Relaxed crystal structures

MnRh4Ge2 (R-3m), relaxed in r2SCAN:
{"group": "R-3m", "cell": {"a": 4.153, "c": 20.403}, "sites": [["Mn", "3a", 0, 0, 0], ["Rh", "6c", 0, 0, 0.1257], ["Rh", "6c", 0, 0, 0.3764], ["Ge", "6c", 0, 0, 0.2466]]}
